Relaxed structures from a DFT study of the coincidence interface of Ir(111) with N-terminated wurtzite AlN(000-1)

They can include metastable forms and reference structures, such as a clean host or a free molecule. Learned potentials proposed many of the starting structures, and made any amorphous part.

A slab (Al72Ir72N72, net moment 6.1 μB), relaxed in r2SCAN with the first 30 atoms held:
216
Lattice="8.1561 4.7089 0 -8.1561 4.7089 0 0 0 44.3986" pbc="T T F"
N -0.907 1.564 23.716
N -3.626 3.133 23.725
N 1.812 3.133 23.725
N -3.626 6.273 23.716
N 1.812 6.273 23.716
N -0.907 7.842 23.725
N -6.344 4.703 23.811
N -0.907 4.703 23.811
N 4.531 4.703 23.811
Al -2.702 1.592 24.368
Al 2.736 1.592 24.368
Al 0.015 3.104 24.368
Al -2.752 4.704 24.368
Al 2.685 4.704 24.368
Al 8.122 4.704 24.368
Al 0.017 6.301 24.368
Al -2.704 7.813 24.368
Al 2.734 7.813 24.368
Ir -2.272 2.332 26.82
Ir 3.166 2.332 26.82
Ir 0.441 2.361 26.82
Ir -6.344 4.703 26.808
Ir -3.609 4.706 26.82
Ir -0.907 4.703 26.808
Ir 1.829 4.706 26.82
Ir 4.531 4.703 26.808
Ir 7.266 4.706 26.82
Ir 0.447 7.041 26.82
Ir -2.277 7.07 26.82
Ir 3.16 7.07 26.82
N 0 3.132 6.533
N -2.719 7.841 6.533
N 2.719 7.841 6.533
N -2.719 4.702 6.67
N 2.719 4.702 6.67
N -5.438 6.272 6.671
N 0 6.272 6.671
N 5.437 6.272 6.671
N 0 9.411 6.67
Al -0.87 1.626 7.002
Al -3.699 3.132 7.002
Al 1.739 3.132 7.002
Al -6.307 4.638 7.002
Al -0.87 4.638 7.002
Al 4.568 4.638 7.002
Al -3.588 6.335 7.002
Al 1.849 6.335 7.002
Al -0.98 7.841 7.002
N -0.914 1.549 8.94
N -3.61 3.132 8.94
N 1.828 3.132 8.94
N -6.351 4.715 8.94
N -0.914 4.715 8.94
N 4.523 4.715 8.94
N -3.633 6.258 8.94
N 1.805 6.258 8.94
N -0.891 7.841 8.94
Al 0 3.132 9.456
Al -2.719 4.702 9.494
Al 2.719 4.702 9.494
Al -5.437 6.271 9.494
Al 0 6.271 9.494
Al 5.437 6.271 9.494
Al -2.719 7.841 9.456
Al 2.719 7.841 9.456
Al 0 9.411 9.494
N 0 3.132 11.379
N -2.719 4.702 11.401
N 2.719 4.702 11.401
N -5.437 6.271 11.401
N 0 6.271 11.401
N 5.437 6.271 11.401
N -2.719 7.841 11.379
N 2.719 7.841 11.379
N 0 9.411 11.401
Al -0.905 1.565 11.953
Al -3.628 3.132 11.953
Al 1.81 3.132 11.953
Al -6.342 4.699 11.954
Al -0.905 4.699 11.954
Al 4.533 4.699 11.954
Al -3.624 6.274 11.953
Al 1.814 6.274 11.953
Al -0.909 7.841 11.953
N -0.905 1.564 13.863
N -3.627 3.132 13.863
N 1.81 3.132 13.863
N -6.343 4.7 13.864
N -0.905 4.7 13.864
N 4.532 4.7 13.864
N -3.624 6.273 13.863
N 1.813 6.273 13.863
N -0.908 7.841 13.863
Al 0 3.132 14.428
Al -2.719 4.702 14.423
Al 2.718 4.702 14.423
Al -5.437 6.272 14.423
Al 0 6.272 14.423
Al 5.438 6.272 14.423
Al -2.719 7.841 14.428
Al 2.719 7.841 14.428
Al -0.001 9.411 14.423
N 0 3.131 16.336
N -2.72 4.702 16.333
N 2.718 4.702 16.333
N -5.437 6.272 16.333
N 0 6.272 16.333
N 5.438 6.272 16.333
N -2.718 7.84 16.336
N 2.719 7.84 16.336
N -0.001 9.411 16.333
Al -0.907 1.562 16.897
Al -3.625 3.132 16.897
Al 1.813 3.132 16.897
Al -6.344 4.702 16.892
Al -0.907 4.702 16.892
Al 4.531 4.702 16.892
Al -3.625 6.271 16.897
Al 1.812 6.271 16.897
Al -0.906 7.841 16.897
N -0.907 1.563 18.808
N -3.625 3.133 18.807
N 1.812 3.133 18.807
N -6.344 4.703 18.798
N -0.907 4.703 18.798
N 4.531 4.703 18.798
N -3.625 6.272 18.808
N 1.812 6.272 18.808
N -0.906 7.842 18.807
Al -0.002 3.137 19.366
Al -2.714 4.702 19.367
Al 2.723 4.702 19.367
Al -5.44 6.268 19.367
Al -0.003 6.268 19.367
Al 5.434 6.268 19.367
Al -2.721 7.846 19.366
Al 2.716 7.846 19.366
Al 0.004 9.411 19.367
N -0.004 3.141 21.275
N 5.433 3.141 21.275
N -2.71 4.702 21.276
N 2.727 4.702 21.276
N -5.443 6.265 21.276
N -0.005 6.265 21.276
N 5.432 6.265 21.276
N 2.715 7.85 21.275
N 0.008 9.411 21.276
Al -0.907 1.563 21.825
Al -3.625 3.133 21.829
Al 1.812 3.133 21.829
Al -3.625 6.272 21.825
Al 1.812 6.272 21.825
Al -0.907 7.842 21.829
Al -6.344 4.703 21.859
Al -0.907 4.703 21.859
Al 4.531 4.703 21.859
Ir -0.907 1.563 29.032
Ir 1.821 1.557 29.021
Ir -4.995 3.913 29.021
Ir -2.265 3.929 29.021
Ir 0.442 3.913 29.021
Ir 3.173 3.929 29.021
Ir 5.88 3.913 29.021
Ir -3.625 6.272 29.032
Ir -0.897 6.266 29.021
Ir 1.812 6.272 29.032
Ir 4.54 6.266 29.021
Ir 0.454 8.638 29.021
Ir 0.456 0.784 31.241
Ir -3.625 3.133 31.218
Ir -0.913 3.133 31.241
Ir 1.812 3.133 31.218
Ir 4.524 3.133 31.241
Ir -4.981 5.481 31.241
Ir -2.262 5.493 31.241
Ir 0.456 5.481 31.241
Ir 3.175 5.493 31.241
Ir 5.893 5.481 31.241
Ir -0.907 7.841 31.218
Ir 1.805 7.842 31.241
Ir -2.264 2.348 33.463
Ir 0.453 2.345 33.463
Ir 3.173 2.348 33.463
Ir -6.344 4.702 33.466
Ir -3.627 4.703 33.463
Ir -0.907 4.702 33.466
Ir 1.811 4.703 33.463
Ir 4.531 4.702 33.466
Ir 7.248 4.703 33.463
Ir -2.266 7.054 33.463
Ir 0.455 7.057 33.463
Ir 3.171 7.054 33.463
Ir -0.906 1.562 35.672
Ir 1.813 1.563 35.669
Ir -4.984 3.916 35.669
Ir -2.267 3.917 35.669
Ir 0.453 3.916 35.669
Ir 3.171 3.917 35.669
Ir 5.891 3.916 35.669
Ir -3.625 6.271 35.672
Ir -0.906 6.272 35.669
Ir 1.812 6.271 35.672
Ir 4.531 6.272 35.669
Ir 0.452 8.626 35.669
Ir 0.452 0.777 37.843
Ir -3.625 3.132 37.842
Ir -0.905 3.131 37.843
Ir 1.812 3.132 37.842
Ir 4.532 3.131 37.843
Ir -4.984 5.488 37.843
Ir -2.267 5.486 37.843
Ir 0.453 5.488 37.843
Ir 3.17 5.486 37.843
Ir 5.891 5.488 37.843
Ir -0.906 7.841 37.842
Ir 1.813 7.84 37.843
